Crystal record: CaAgCl6 (R-3m)

This crystal was derived from BaAgF6 (R-3m; itself a constructed crystal) by replacing F by Cl, then replacing Ba by Ca.

Method
We optimised the atoms and lattice with plane-wave r2SCAN in VASP, keeping the symmetry. We then ran the hybrid HSE06 (VASP) on the result. For comparison we relaxed it with PBEsol (VASP) and the machine-learned potential SevenNet-0.

Computing times, on virtual CPUs of a shared Intel Xeon server
Method | k-points | One run
r2SCAN (VASP) | 7×7×7 | 4.2 min on 2 CPUs
PBEsol (VASP) | 7×7×7 | 2.9 min on 1 CPU
v2-sregTM (VASP) | 7×7×7 | 2.9 min on 2 CPUs
HSE06 (VASP) | 6×6×6 | 19 min on 16 CPUs
SevenNet-0 | n/a | under 1 s on 1 CPU
One run is the wall time to compute the 8-atom cell from scratch, at fixed geometry with those k-points, plus any analysis of its bands, orbitals and charges, which differs between methods. HSE06 (VASP) takes its exact exchange from every second k-point along each axis.

The cell's proportions changed by 25% as it relaxed. A machine-learned potential finds that this structure, once disturbed, distorts and gains at least 62 meV per atom. HSE06 tends to make a metal's bands too wide and its moments too large, so a GGA is often nearer to measurement. The density of states is a broadened average over interpolated bands, and can be 20% or more from the value at the Fermi level itself.

Properties
Property | Method and value
Formation energy (eV/atom) | r2SCAN gives −1.093, PBEsol gives −0.990, SevenNet-0 gives −0.988
Volume per atom (Å³) | r2SCAN gives 27.76, PBEsol gives 26.77, SevenNet-0 gives 29.44
Density of states at E_F (states/eV per atom) | r2SCAN gives 0.26, HSE06 gives 0.19, PBEsol gives 0.25
Highest phonon at Γ (cm⁻¹) | SevenNet-0 gives 266

It has no band gap in r2SCAN, and the states at the Fermi level are mainly Cl p and Ag d. It has none in HSE06 either.

Stability
At 0 K, local-orbital LDA in the program SIESTA finds it unstable, with imaginary vibration at the zone centre (down to 46i cm⁻¹).

Structure
The crystal is trigonal (R-3m). Its primitive cell in extended XYZ format, in Å:
8
Lattice="5.2717 3.0436 2.3066 -5.2717 3.0436 2.3066 0 -6.0873 2.3066" pbc="T T T"
Cl 1.69 -0.976 1.492
Cl -1.69 0.976 5.428
Cl 0 1.952 1.492
Cl 0 -1.952 5.428
Cl -1.69 -0.976 1.492
Cl 1.69 0.976 5.428
Ag 0 0 0
Ca 0 0 3.46